Relaxed point defects in Mg4Ta2O9 (P-3c1)

Each is one defect in a periodic cell, named by the atoms that it adds and removes. Nearby atoms may have rearranged, and its site needn't be the most stable one. Unless it was free, the lattice is the bulk crystal's, which may come from another functional.

One interstitial Fe atom (FeMg32O72Ta16, charge +1, atomic moments summing to 3 μB), loosely relaxed in r2SCAN:
121
Lattice="10.3113 0 0 5.1556 8.9298 0 0 0 14.0305" pbc="T T T"
Mg 10.329 2.983 0.229
Mg 7.736 7.422 0.214
Mg 12.904 7.438 0.213
O 3.328 2.861 1.127
O 6.016 4.569 1.121
O 3.443 0.11 1.188
O 8.58 0.135 1.192
O 0.975 1.419 1.185
O 6.085 1.477 1.207
O 8.48 2.905 1.201
O 11.203 4.592 1.186
O 3.575 5.899 1.193
O 8.718 5.878 1.19
O 5.908 7.373 1.191
O 11.073 7.373 1.173
Ta 10.308 0.004 1.994
Ta 2.625 4.464 2.005
Ta 7.752 4.467 2.009
Ta 10.309 8.888 1.993
Fe 5.113 3.089 2.318
Mg 2.557 1.457 2.663
Mg 7.759 1.47 2.686
Mg 10.339 5.924 2.66
Mg 5.169 6.023 2.673
O 6.639 0.001 3.507
O 9.584 1.296 3.504
O 4.428 1.361 3.509
O 6.954 3.141 3.537
O 1.886 3.169 3.514
O 9.231 4.449 3.51
O 4.153 4.461 3.545
O 6.988 5.734 3.505
O 12.169 5.75 3.514
O 9.566 7.653 3.49
O 14.714 7.655 3.509
O 6.647 8.912 3.501
Mg 10.334 2.964 4.343
Mg 7.733 7.44 4.347
Mg 12.901 7.442 4.352
Mg 5.178 2.969 4.693
Ta 7.765 4.472 5.033
Ta 12.874 4.472 5.031
Ta 5.164 8.928 5.021
Ta 10.33 8.914 5.023
O 11.07 1.556 5.822
O 8.715 3.035 5.83
O 11.17 4.338 5.832
O 8.5 6.027 5.821
O 13.647 6.017 5.828
O 6.137 7.5 5.823
O 11.286 7.495 5.823
O 8.602 8.806 5.811
O 13.753 8.8 5.826
O 5.899 1.524 5.895
O 3.55 3.068 5.89
O 6.062 4.33 5.898
Mg 2.582 1.486 6.801
Mg 7.749 1.48 6.813
Mg 5.166 5.956 6.806
Mg 10.318 5.953 6.809
Mg 7.739 7.444 7.247
Mg 10.316 2.967 7.252
Mg 12.903 7.438 7.25
Mg 5.164 2.976 7.385
O 1.724 0.127 8.193
O 6.884 0.114 8.197
O 4.181 1.416 8.22
O 9.348 1.417 8.2
O 1.829 2.91 8.195
O 7.004 2.899 8.226
O 4.305 4.603 8.223
O 9.464 4.593 8.193
O 6.778 5.893 8.198
O 11.919 5.89 8.192
O 4.419 7.373 8.196
O 9.57 7.367 8.191
Ta 7.749 4.472 9.014
Ta 12.882 4.464 9.01
Ta 5.165 8.923 9.016
Ta 10.323 8.915 9.011
Mg 2.582 1.473 9.688
Mg 7.751 1.487 9.692
Mg 10.316 5.949 9.685
Mg 5.154 5.954 9.69
O 0.753 1.285 10.524
O 5.914 1.274 10.501
O 3.315 3.168 10.5
O 8.498 3.176 10.519
O 6.255 4.47 10.505
O 11.398 4.464 10.521
O 8.489 5.751 10.525
O 13.626 5.757 10.512
O 5.904 7.632 10.52
O 11.066 7.627 10.524
O 8.827 8.906 10.511
O 13.983 8.928 10.524
Mg 5.159 2.969 11.231
Mg 10.32 2.967 11.359
Mg 7.73 7.435 11.354
Mg 12.903 7.44 11.354
Ta 0.004 -0.001 12.024
Ta 7.752 4.461 12.018
Ta 12.878 4.467 12.013
Ta 10.316 8.901 12.012
O 4.376 1.538 12.776
O 6.78 3.005 12.788
O 11.926 3.038 12.837
O 4.314 4.355 12.78
O 6.994 6.003 12.845
O 12.152 6.018 12.844
O 9.349 7.494 12.85
O 14.494 7.509 12.845
O 6.876 8.778 12.844
O 9.58 1.55 12.853
O 9.457 4.326 12.853
O 12.023 8.806 12.859
Mg 2.565 1.462 13.777
Mg 7.753 1.489 13.796
Mg 10.327 5.937 13.795
Mg 5.156 5.961 13.777
Mg 5.139 2.96 13.95

One interstitial Fe atom (FeMg32O72Ta16, charge +3, atomic moments summing to 4.8 μB), loosely relaxed in r2SCAN:
121
Lattice="10.3113 0 0 5.1556 8.9298 0 0 0 14.0305" pbc="T T T"
Mg 10.321 2.951 0.181
Mg 7.721 7.448 0.18
Mg 12.916 7.451 0.181
O 3.455 0.137 1.198
O 8.578 0.148 1.193
O 1.009 1.429 1.192
O 8.476 2.912 1.2
O 11.149 4.591 1.166
O 3.561 5.872 1.2
O 8.727 5.912 1.165
O 5.904 7.343 1.194
O 11.082 7.347 1.167
O 6.023 1.538 1.251
O 3.493 2.947 1.251
O 5.977 4.433 1.25
Ta 7.828 4.504 1.984
Ta 12.818 4.515 1.984
Ta 10.311 8.831 1.985
Ta 5.164 8.927 1.988
Fe 5.166 2.973 2.386
Mg 2.536 1.462 2.682
Mg 7.787 1.454 2.684
Mg 10.319 5.95 2.684
Mg 5.168 6.005 2.684
O 6.621 0.001 3.493
O 9.59 1.289 3.495
O 4.452 1.458 3.493
O 6.832 3.115 3.494
O 1.862 3.197 3.494
O 4.205 4.347 3.494
O 9.2 4.415 3.47
O 7.009 5.722 3.493
O 12.206 5.749 3.471
O 14.722 7.648 3.495
O 9.551 7.685 3.47
O 6.647 8.913 3.494
Mg 10.311 2.945 4.36
Mg 12.926 7.446 4.36
Mg 7.72 7.461 4.359
Mg 5.164 2.974 4.82
Ta 12.86 4.439 5.05
Ta 7.742 4.505 5.049
Ta 5.163 8.927 5.023
Ta 10.357 8.905 5.048
O 11.066 1.561 5.814
O 8.69 3.041 5.784
O 11.156 4.346 5.811
O 8.511 6.027 5.812
O 13.651 5.995 5.785
O 6.145 7.497 5.812
O 11.289 7.476 5.812
O 8.615 8.814 5.785
O 13.747 8.791 5.814
O 5.903 1.51 5.918
O 3.526 3.063 5.917
O 6.061 4.348 5.917
Mg 2.571 1.472 6.826
Mg 7.759 1.479 6.826
Mg 10.319 5.949 6.837
Mg 5.159 5.969 6.826
Mg 10.316 2.963 7.269
Mg 7.735 7.445 7.268
Mg 12.906 7.44 7.268
Mg 5.163 2.973 7.476
O 1.721 0.126 8.187
O 6.88 0.112 8.195
O 4.175 1.408 8.227
O 9.349 1.416 8.188
O 1.827 2.915 8.195
O 7.014 2.9 8.227
O 4.3 4.612 8.227
O 9.466 4.592 8.185
O 6.781 5.891 8.195
O 11.92 5.891 8.185
O 4.419 7.376 8.188
O 9.569 7.366 8.185
Ta 7.755 4.476 9.012
Ta 12.876 4.467 9.013
Ta 5.163 8.926 9.01
Ta 10.323 8.906 9.012
Mg 2.582 1.474 9.693
Mg 7.751 1.488 9.692
Mg 10.318 5.95 9.696
Mg 5.154 5.957 9.693
O 8.829 0.002 10.522
O 0.755 1.285 10.52
O 5.916 1.274 10.504
O 3.314 3.17 10.504
O 8.5 3.178 10.514
O 6.258 4.476 10.504
O 11.401 4.466 10.529
O 8.491 5.755 10.529
O 13.627 5.761 10.512
O 5.904 7.633 10.52
O 11.062 7.629 10.529
O 8.828 8.911 10.514
Mg 5.163 2.974 11.198
Mg 10.32 2.967 11.338
Mg 7.733 7.441 11.338
Mg 12.901 7.444 11.339
Ta 7.754 4.461 12.002
Ta 12.89 4.474 12.001
Ta 5.162 8.927 12.006
Ta 10.311 8.915 12.002
O 4.368 1.546 12.787
O 9.595 1.554 12.846
O 6.796 2.999 12.787
O 9.459 4.32 12.848
O 4.324 4.376 12.786
O 12.158 6.019 12.847
O 9.339 7.508 12.849
O 14.487 7.521 12.846
O 6.873 8.773 12.845
O 11.959 3.055 12.882
O 6.992 5.977 12.883
O 12.006 8.816 12.882
Mg 10.319 5.949 13.72
Mg 2.565 1.451 13.751
Mg 7.776 1.485 13.754
Mg 5.144 5.982 13.752
Mg 5.161 2.974 13.887

One interstitial Fe atom (FeMg72O162Ta36, charge +2, atomic moments summing to 3.9 μB), relaxed in r2SCAN:
271
Lattice="-15.4669 0 0 -7.7335 -13.3947 0 -7.7335 4.4649 14.0305" pbc="T T T"
Mg -12.872 -10.418 0.219
Mg -7.747 -10.437 0.21
Mg -10.311 -5.954 0.227
Mg -15.476 -5.932 0.21
Mg -5.165 -5.939 0.219
Mg -12.896 -1.505 0.22
Mg -7.71 -1.492 0.211
Mg -2.578 -1.489 0.227
O -22.21 -11.965 1.202
O -11.918 -11.971 1.187
O -17.135 -11.918 1.231
O -19.799 -10.458 1.229
O -14.725 -10.476 1.196
O -9.565 -10.486 1.185
O -17.202 -8.88 1.229
O -12.038 -8.796 1.197
O -6.893 -8.807 1.166
O -19.656 -7.514 1.197
O -14.492 -7.487 1.166
O -9.341 -7.51 1.188
O -17.302 -6.038 1.202
O -12.144 -6.016 1.188
O -6.987 -6.028 1.197
O -14.61 -4.335 1.185
O -9.449 -4.336 1.189
O -4.297 -4.337 1.187
O -17.074 -3.045 1.183
O -11.909 -3.038 1.197
O -6.76 -3.041 1.186
O -14.719 -1.554 1.187
O -9.549 -1.568 1.167
O -4.412 -1.552 1.183
O -12.021 0.128 1.197
O -6.889 0.142 1.202
O -1.715 0.131 1.182
Ta -20.691 -8.883 2.003
Ta -15.392 -8.895 2.004
Ta -10.311 -8.937 2.001
Ta -18.048 -4.457 2.002
Ta -12.894 -4.463 2.001
Ta -7.728 -4.463 2.001
Ta -10.318 -0.085 2.004
Ta -15.473 -0.008 2.001
Ta -5.147 -0.002 2.002
Fe -18.044 -10.419 2.369
Mg -20.665 -11.928 2.689
Mg -15.428 -11.934 2.688
Mg -10.309 -11.908 2.671
Mg -18.042 -7.394 2.688
Mg -12.852 -7.423 2.676
Mg -7.768 -7.42 2.676
Mg -15.469 -2.978 2.672
Mg -10.313 -3.02 2.677
Mg -5.156 -2.975 2.672
O -23.939 -12.104 3.506
O -13.627 -12.098 3.514
O -18.778 -12.007 3.513
O -16.303 -10.26 3.512
O -21.352 -10.207 3.514
O -11.052 -10.221 3.509
O -19.052 -8.991 3.511
O -13.995 -8.952 3.493
O -8.812 -8.93 3.508
O -16.208 -7.661 3.514
O -21.34 -7.645 3.493
O -11.047 -7.64 3.513
O -18.799 -5.753 3.514
O -13.638 -5.765 3.508
O -8.483 -5.749 3.513
O -16.557 -4.471 3.506
O -11.403 -4.475 3.513
O -6.245 -4.462 3.51
O -18.788 -3.178 3.506
O -13.636 -3.179 3.509
O -8.484 -3.168 3.509
O -16.211 -1.288 3.506
O -11.065 -1.266 3.493
O -5.905 -1.287 3.506
O -13.974 -0.011 3.514
O -8.841 0.005 3.515
O -3.668 -0.001 3.506
Mg -23.215 -10.428 4.349
Mg -15.467 -5.938 4.349
Mg -18.045 -1.489 4.346
Mg -7.719 -1.498 4.349
Mg -12.874 -10.43 4.358
Mg -10.311 -5.954 4.355
Mg -20.62 -5.936 4.358
Mg -12.906 -1.497 4.358
Mg -18.044 -10.419 4.75
Ta -20.645 -8.941 5.041
Ta -15.464 -8.905 5.041
Ta -10.309 -8.93 5.02
Ta -18.042 -4.464 5.021
Ta -12.89 -4.468 5.019
Ta -7.734 -4.464 5.02
Ta -15.47 0 5.021
Ta -10.291 -0.016 5.042
Ta -5.155 -0.004 5.021
O -24.803 -10.354 5.83
O -14.51 -10.353 5.812
O -22.342 -9.052 5.838
O -12.034 -9.06 5.825
O -19.868 -7.391 5.811
O -14.711 -7.38 5.838
O -9.563 -7.378 5.834
O -22.226 -5.894 5.825
O -17.07 -5.897 5.827
O -11.919 -5.89 5.833
O -19.761 -4.599 5.834
O -14.609 -4.599 5.83
O -9.452 -4.594 5.834
O -17.297 -2.912 5.83
O -12.139 -2.909 5.824
O -6.988 -2.91 5.83
O -19.651 -1.425 5.83
O -14.493 -1.421 5.833
O -9.346 -1.431 5.838
O -17.186 -0.13 5.831
O -12.021 -0.119 5.812
O -6.882 -0.129 5.828
O -14.714 1.559 5.826
O -4.412 1.552 5.833
O -19.669 -10.331 5.914
O -17.155 -9.056 5.915
O -9.575 1.524 5.915
Mg -23.209 -7.431 6.803
Mg -18.049 -7.427 6.826
Mg -12.875 -7.44 6.803
Mg -20.62 -2.976 6.793
Mg -15.47 -2.976 6.793
Mg -10.317 -2.99 6.802
Mg -18.045 1.484 6.793
Mg -12.901 1.475 6.826
Mg -7.718 1.483 6.827
Mg -12.882 -10.42 7.249
Mg -10.311 -5.954 7.24
Mg -20.624 -5.947 7.249
Mg -18.045 -1.489 7.247
Mg -12.894 -1.495 7.249
Mg -23.207 -10.428 7.255
Mg -15.471 -5.944 7.255
Mg -7.722 -1.492 7.255
Mg -18.045 -10.419 7.441
O -26.52 -10.488 8.196
O -21.377 -10.482 8.214
O -16.198 -10.489 8.239
O -24.055 -8.803 8.197
O -18.908 -8.785 8.237
O -13.745 -8.802 8.197
O -21.595 -7.503 8.197
O -16.433 -7.502 8.215
O -11.279 -7.505 8.2
O -23.951 -6.017 8.201
O -18.796 -6.017 8.204
O -13.64 -6.022 8.198
O -21.48 -4.33 8.196
O -16.329 -4.334 8.202
O -11.171 -4.34 8.2
O -19.016 -3.041 8.201
O -13.867 -3.044 8.196
O -8.706 -3.038 8.197
O -21.366 -1.552 8.202
O -16.214 -1.554 8.2
O -11.061 -1.558 8.197
O -18.903 0.129 8.2
O -13.748 0.124 8.203
O -8.591 0.122 8.215
O -16.438 1.419 8.202
O -11.296 1.411 8.238
O -6.123 1.425 8.204
Ta -25.775 -8.934 9.003
Ta -20.643 -8.925 9.031
Ta -15.452 -8.916 9.032
Ta -23.198 -4.462 9.003
Ta -18.047 -4.461 9.018
Ta -12.893 -4.466 9.003
Ta -20.617 -0.001 9.018
Ta -15.469 -0.005 9.018
Ta -10.306 -0.022 9.031
Mg -23.197 -7.438 9.685
Mg -18.048 -7.44 9.706
Mg -12.887 -7.448 9.685
Mg -20.619 -2.974 9.687
Mg -15.471 -2.976 9.687
Mg -10.317 -2.977 9.685
Mg -18.044 1.484 9.687
Mg -12.89 1.483 9.706
Mg -7.729 1.489 9.707
O -27.265 -8.941 10.513
O -22.116 -8.923 10.53
O -16.955 -8.93 10.534
O -25.025 -7.65 10.506
O -19.882 -7.637 10.535
O -14.713 -7.641 10.531
O -17.301 -5.756 10.527
O -12.156 -5.759 10.506
O -22.448 -5.749 10.513
O -24.686 -4.454 10.505
O -19.536 -4.463 10.527
O -14.383 -4.469 10.526
O -22.456 -3.17 10.526
O -17.298 -3.175 10.526
O -12.154 -3.173 10.512
O -19.877 -1.292 10.526
O -14.724 -1.293 10.527
O -9.571 -1.298 10.53
O -22.112 0 10.526
O -16.958 0 10.526
O -11.802 -0.007 10.535
O -19.874 1.289 10.527
O -14.721 1.289 10.526
O -9.567 1.288 10.533
O -17.294 3.172 10.527
O -12.145 3.175 10.533
O -6.983 3.176 10.536
Mg -25.778 -5.954 11.224
Mg -20.619 -5.951 11.359
Mg -15.473 -5.96 11.357
Mg -23.203 -1.481 11.357
Mg -18.044 -1.489 11.36
Mg -12.893 -1.487 11.359
Mg -20.622 2.972 11.36
Mg -15.458 2.973 11.358
Mg -10.311 2.976 11.368
Ta -25.776 -8.95 12.013
Ta -20.61 -8.927 12.038
Ta -15.47 -8.942 12.038
Ta -23.184 -4.454 12.012
Ta -18.041 -4.465 12.03
Ta -12.907 -4.458 12.012
Ta -20.624 -0.004 12.03
Ta -15.468 0.002 12.03
Ta -10.32 0.008 12.038
O -26.558 -7.384 12.796
O -16.207 -7.379 12.849
O -24.15 -5.915 12.796
O -19.014 -5.887 12.849
O -26.626 -4.564 12.796
O -16.321 -4.6 12.844
O -18.785 -2.912 12.85
O -21.6 -1.426 12.844
O -16.442 -1.418 12.85
O -24.065 -0.136 12.849
O -18.907 -0.136 12.85
O -13.752 -0.13 12.85
O -21.368 1.549 12.85
O -16.212 1.559 12.844
O -13.862 3.048 12.849
O -29.216 -9.07 12.854
O -18.898 -9.06 12.852
O -24.073 -9.045 12.868
O -21.36 -7.373 12.853
O -13.841 -5.885 12.867
O -21.483 -4.592 12.853
O -23.954 -2.931 12.867
O -13.638 -2.916 12.854
O -11.291 -1.419 12.853
O -11.062 1.557 12.853
O -19.012 3.04 12.854
O -8.707 3.035 12.852
Mg -28.37 -7.464 13.789
Mg -23.173 -7.443 13.788
Mg -18.044 -7.442 13.801
Mg -25.791 -2.954 13.788
Mg -20.606 -2.967 13.788
Mg -15.484 -2.968 13.788
Mg -23.201 1.487 13.802
Mg -18.044 1.468 13.789
Mg -12.889 1.488 13.802
Mg -25.778 -5.954 13.949

One interstitial Co atom (CoMg32O72Ta16, charge +3), loosely relaxed in r2SCAN:
121
Lattice="10.3113 0 0 5.1556 8.9298 0 0 0 14.0305" pbc="T T T"
Mg 10.326 2.957 0.182
Mg 7.71 7.436 0.183
Mg 12.897 7.461 0.182
O 3.435 0.127 1.182
O 8.567 0.154 1.19
O 1.005 1.43 1.19
O 8.483 2.909 1.183
O 11.164 4.591 1.169
O 3.548 5.888 1.182
O 8.705 5.893 1.169
O 5.892 7.34 1.192
O 11.063 7.371 1.17
O 6.004 1.592 1.303
O 3.531 2.931 1.302
O 5.928 4.4 1.303
Ta 7.804 4.473 1.983
Ta 12.844 4.518 1.983
Ta 5.154 8.928 1.984
Ta 10.285 8.863 1.982
Co 5.154 2.973 2.384
Mg 2.534 1.485 2.675
Mg 7.755 1.451 2.675
Mg 5.174 5.99 2.676
Mg 10.311 5.951 2.666
O 4.446 1.497 3.439
O 6.786 3.101 3.437
O 4.229 4.326 3.437
O 1.484 -0.001 3.489
O 9.567 1.283 3.489
O 12.154 3.204 3.503
O 9.177 4.404 3.466
O 7.01 5.729 3.502
O 12.217 5.744 3.467
O 4.414 7.642 3.49
O 9.538 7.706 3.467
O 11.768 8.922 3.502
Mg 10.286 2.939 4.355
Mg 12.931 7.437 4.356
Mg 7.714 7.479 4.355
Mg 5.154 2.976 4.756
Ta 12.834 4.425 5.049
Ta 7.727 4.529 5.046
Ta 5.155 8.928 5.017
Ta 10.371 8.903 5.048
O 11.051 1.566 5.81
O 8.669 3.045 5.765
O 11.143 4.349 5.824
O 8.506 6.032 5.823
O 13.646 5.985 5.767
O 6.141 7.502 5.809
O 11.282 7.475 5.823
O 8.614 8.825 5.767
O 13.739 8.787 5.811
O 5.898 1.523 5.9
O 3.523 3.057 5.899
O 6.042 4.346 5.898
Mg 2.566 1.473 6.818
Mg 7.749 1.485 6.818
Mg 5.148 5.967 6.818
Mg 10.311 5.952 6.854
Mg 10.306 2.964 7.272
Mg 7.726 7.449 7.272
Mg 12.9 7.442 7.272
Mg 5.155 2.974 7.443
O 1.713 0.13 8.182
O 6.87 0.117 8.191
O 4.169 1.41 8.22
O 9.339 1.417 8.182
O 1.823 2.918 8.191
O 7.004 2.904 8.219
O 4.292 4.61 8.219
O 9.457 4.591 8.19
O 6.772 5.889 8.191
O 11.915 5.893 8.191
O 4.413 7.377 8.183
O 9.559 7.37 8.191
Ta 7.742 4.475 9.014
Ta 12.873 4.466 9.015
Ta 5.154 8.928 9.006
Ta 10.315 8.914 9.015
Mg 2.576 1.478 9.689
Mg 7.74 1.49 9.689
Mg 5.147 5.956 9.689
Mg 10.31 5.951 9.707
O 8.82 0.003 10.515
O 0.748 1.288 10.514
O 5.906 1.278 10.507
O 3.309 3.172 10.508
O 8.487 3.176 10.516
O 6.249 4.475 10.508
O 11.395 4.464 10.531
O 8.479 5.756 10.531
O 13.625 5.76 10.515
O 5.897 7.634 10.515
O 11.057 7.634 10.531
O 8.82 8.919 10.516
Mg 5.155 2.975 11.227
Mg 10.31 2.968 11.335
Mg 7.727 7.443 11.336
Mg 12.894 7.444 11.335
Ta 7.746 4.461 12.008
Ta 12.884 4.476 12.007
Ta 5.156 8.928 12
Ta 10.302 8.919 12.007
O 4.368 1.548 12.802
O 9.599 1.561 12.839
O 6.785 3.006 12.803
O 9.455 4.322 12.845
O 4.313 4.37 12.802
O 12.149 6.025 12.845
O 9.329 7.507 12.845
O 14.47 7.53 12.84
O 6.864 8.763 12.84
O 11.966 3.054 12.896
O 6.974 5.968 12.896
O 11.993 8.832 12.895
Mg 2.561 1.435 13.746
Mg 7.788 1.497 13.743
Mg 5.119 5.992 13.745
Mg 10.311 5.951 13.724
Mg 5.155 2.974 13.944

One interstitial Co atom (CoMg32O72Ta16, charge +1, atomic moments summing to 2 μB), loosely relaxed in r2SCAN:
121
Lattice="10.3113 0 0 5.1556 8.9298 0 0 0 14.0305" pbc="T T T"
Mg 10.327 2.975 0.22
Mg 7.739 7.433 0.218
Mg 12.893 7.443 0.22
O 3.442 0.127 1.193
O 8.594 0.129 1.189
O 0.982 1.423 1.19
O 6.132 1.452 1.16
O 3.356 2.892 1.154
O 8.49 2.908 1.192
O 5.998 4.573 1.16
O 11.193 4.594 1.188
O 3.559 5.886 1.193
O 8.707 5.873 1.186
O 5.911 7.367 1.19
O 11.058 7.385 1.186
Ta 2.593 4.464 2.001
Ta 7.745 4.456 1.999
Ta 5.162 8.926 1.995
Ta 10.312 8.928 2
Co 5.151 2.972 2.328
Mg 2.552 1.465 2.674
Mg 7.77 1.469 2.674
Mg 10.322 5.949 2.667
Mg 5.164 5.986 2.674
O 6.639 0.015 3.509
O 4.407 1.347 3.523
O 9.585 1.291 3.504
O 6.945 3.136 3.522
O 1.863 3.173 3.509
O 4.133 4.439 3.522
O 9.222 4.444 3.502
O 6.989 5.734 3.507
O 12.17 5.751 3.506
O 14.719 7.644 3.505
O 9.567 7.651 3.503
O 6.649 8.912 3.504
Mg 10.322 2.964 4.345
Mg 7.733 7.439 4.346
Mg 12.902 7.447 4.346
Mg 5.163 2.975 4.674
Ta 7.756 4.476 5.024
Ta 12.878 4.466 5.025
Ta 5.163 8.926 5.017
Ta 10.323 8.907 5.025
O 11.067 1.553 5.823
O 8.709 3.035 5.821
O 11.169 4.338 5.824
O 8.497 6.019 5.824
O 13.646 6.013 5.823
O 6.135 7.499 5.823
O 11.289 7.492 5.824
O 8.6 8.8 5.822
O 13.752 8.798 5.824
O 5.892 1.527 5.889
O 3.544 3.065 5.888
O 6.053 4.33 5.888
Mg 2.579 1.484 6.804
Mg 7.745 1.481 6.805
Mg 10.318 5.95 6.807
Mg 5.165 5.956 6.805
Mg 10.315 2.968 7.248
Mg 7.738 7.444 7.247
Mg 12.903 7.438 7.249
Mg 5.162 2.973 7.375
O 1.724 0.127 8.195
O 6.883 0.116 8.196
O 4.181 1.416 8.222
O 9.347 1.418 8.196
O 1.828 2.911 8.196
O 7.003 2.901 8.221
O 4.305 4.602 8.221
O 9.465 4.593 8.192
O 6.777 5.893 8.197
O 11.92 5.889 8.192
O 4.419 7.374 8.196
O 9.571 7.367 8.192
Ta 7.748 4.471 9.01
Ta 12.884 4.463 9.011
Ta 5.163 8.926 9.015
Ta 10.323 8.914 9.011
Mg 2.584 1.475 9.689
Mg 7.75 1.488 9.69
Mg 10.318 5.95 9.686
Mg 5.156 5.956 9.689
O 8.829 0 10.524
O 0.755 1.286 10.522
O 5.915 1.277 10.503
O 3.318 3.17 10.504
O 8.5 3.179 10.515
O 6.257 4.473 10.504
O 11.401 4.465 10.524
O 8.49 5.756 10.523
O 13.628 5.759 10.515
O 5.906 7.634 10.523
O 11.065 7.629 10.524
O 8.83 8.912 10.515
Mg 5.164 2.973 11.241
Mg 10.321 2.967 11.356
Mg 7.735 7.44 11.356
Mg 12.902 7.443 11.356
Ta 7.757 4.469 12.017
Ta 12.884 4.471 12.017
Ta 5.163 8.926 12.026
Ta 10.318 8.91 12.017
O 4.387 1.548 12.788
O 9.583 1.553 12.847
O 6.788 3.013 12.788
O 11.934 3.043 12.849
O 4.318 4.358 12.789
O 14.495 7.511 12.847
O 6.88 8.785 12.846
O 9.463 4.331 12.851
O 6.994 6.004 12.85
O 12.15 6.017 12.851
O 9.346 7.501 12.851
O 12.029 8.802 12.85
Mg 2.576 1.47 13.785
Mg 7.76 1.484 13.787
Mg 10.319 5.95 13.795
Mg 5.155 5.965 13.787
Mg 5.166 2.972 13.973

One interstitial Co atom (CoMg32O72Ta16, charge -1), loosely relaxed in r2SCAN:
121
Lattice="10.3113 0 0 5.1556 8.9298 0 0 0 14.0305" pbc="T T T"
Mg 5.237 3.011 0.222
Mg 12.894 7.436 0.229
Mg 10.252 3.158 0.306
Mg 7.685 7.469 0.275
O 8.492 0.105 1.236
O 3.455 0.169 1.198
O 6.116 1.442 1.186
O 3.387 2.945 1.189
O 8.432 2.939 1.185
O 6.006 4.574 1.199
O 11.184 4.683 1.202
O 3.528 5.879 1.183
O 8.702 5.897 1.194
O 11.047 7.399 1.181
O 5.909 7.231 1.258
O 11.134 1.8 1.513
Ta 0.017 0.01 1.903
Ta 5.173 0.018 2.014
Ta 2.587 4.472 2.021
Ta 7.714 4.486 2.019
Mg 2.548 1.497 2.686
Mg 7.748 1.474 2.671
Mg 5.153 5.975 2.687
Mg 10.313 5.963 2.682
O 6.627 0.007 3.526
O 4.395 1.298 3.524
O 9.522 1.27 3.548
O 1.86 3.197 3.546
O 6.99 3.164 3.522
O 4.074 4.48 3.522
O 9.231 4.459 3.514
O 6.987 5.741 3.533
O 12.139 5.764 3.526
O 9.555 7.64 3.512
O 14.699 7.61 3.525
O 6.645 8.913 3.475
Mg 10.316 2.944 4.313
Mg 5.152 2.979 4.345
Mg 7.713 7.443 4.339
Mg 12.886 7.446 4.343
Ta 7.738 4.451 5.024
Ta 12.882 4.464 5.032
Ta 10.299 8.925 5.022
Ta 15.438 8.911 4.956
O 5.895 1.547 5.837
O 11.053 1.538 5.808
O 3.548 3.038 5.841
O 8.702 3.027 5.838
O 6.016 4.325 5.837
O 11.165 4.332 5.844
O 8.484 6.008 5.833
O 13.631 6.016 5.845
O 6.129 7.497 5.813
O 11.267 7.496 5.833
O 8.582 8.793 5.834
O 13.74 8.78 5.84
Mg 2.553 1.474 6.77
Mg 7.734 1.466 6.774
Mg 10.304 5.943 6.791
Mg 5.156 5.955 6.767
Mg 5.153 2.967 7.235
Mg 10.305 2.952 7.216
Mg 7.717 7.429 7.223
Mg 12.889 7.428 7.232
O 1.714 0.113 8.185
O 6.856 0.112 8.178
O 4.172 1.412 8.188
O 9.332 1.409 8.183
O 1.818 2.887 8.191
O 6.984 2.895 8.198
O 4.289 4.572 8.198
O 9.453 4.576 8.195
O 6.763 5.864 8.185
O 11.913 5.872 8.202
O 4.407 7.349 8.177
O 9.552 7.36 8.196
Ta 2.567 4.436 9.01
Ta 7.734 4.449 9.012
Ta 5.146 8.907 8.994
Ta 10.298 8.922 8.996
Mg 2.558 1.463 9.682
Mg 7.732 1.478 9.666
Mg 5.148 5.922 9.657
Mg 10.309 5.927 9.677
O 0.727 1.252 10.509
O 5.902 1.274 10.49
O 3.324 3.147 10.514
O 8.489 3.161 10.513
O 6.245 4.447 10.513
O 11.394 4.434 10.516
O 3.314 5.73 10.503
O 8.482 5.745 10.515
O 5.911 7.586 10.465
O 11.049 7.614 10.51
O 8.818 8.917 10.515
O 13.921 8.89 10.458
Mg 5.167 2.96 11.343
Mg 12.872 7.406 11.34
Mg 10.318 2.929 11.386
Mg 7.723 7.421 11.36
Ta 2.586 4.472 12.023
Ta 7.748 4.452 12.026
Ta 5.093 8.819 11.968
Ta 10.334 8.897 12.001
O 4.512 1.571 12.81
O 9.484 1.575 12.818
O 6.785 3.033 12.841
O 11.947 3.033 12.841
O 4.299 4.317 12.844
O 6.984 5.975 12.846
O 12.106 5.998 12.833
O 14.426 7.383 12.778
O 9.346 7.517 12.848
O 6.909 8.667 12.802
O 12.035 8.774 12.829
O 9.469 4.366 12.854
Mg 7.742 1.458 13.826
Mg 2.855 1.607 13.804
Mg 5.156 5.955 13.828
Mg 10.301 6.004 13.816
Co 0.691 0.816 13.904
